Relaxed structures from a DFT study of gaseous SiCl3(NCO); name: trichloro(isocyanato)silane

They can include metastable forms and fragments. An ion may have rearranged or come apart. Learned potentials proposed many of the starting structures.

The neutral form of SiCl3(NCO) (1 C, 3 Cl, 1 N, 1 O and 1 Si atoms, singlet), relaxed in ωB97X-D3(BJ):
7
pbc="F F F"
Si -0.628 -0.012 0.659
Cl 0.276 1.267 1.936
Cl -1.172 -1.681 1.65
Cl -2.269 0.873 -0.118
O 2.087 0.121 -2.168
C 1.273 -0.127 -1.38
N 0.432 -0.442 -0.58

The cation of SiCl3(NCO) (1 C, 3 Cl, 1 N, 1 O and 1 Si atoms, charge +1, doublet), relaxed in ωB97X-D3(BJ):
7
pbc="F F F"
Si -0.806 0.191 0.649
Cl -0.043 2.052 0.352
Cl -0.156 -0.699 2.285
Cl -2.727 0.017 0.274
O 2.316 -0.736 -1.611
C 1.283 -0.522 -1.175
N 0.132 -0.304 -0.774

The anion of SiCl3(NCO) (1 C, 3 Cl, 1 N, 1 O and 1 Si atoms, charge -1, doublet), relaxed in ωB97X-D3(BJ):
7
pbc="F F F"
Si -0.661 -0.134 0.852
Cl 0.488 1.232 2.216
Cl -1.573 -2.041 0.091
Cl -2.283 1.148 0.452
O 2.298 -0.237 -1.88
C 1.35 -0.079 -1.194
N 0.381 0.111 -0.537
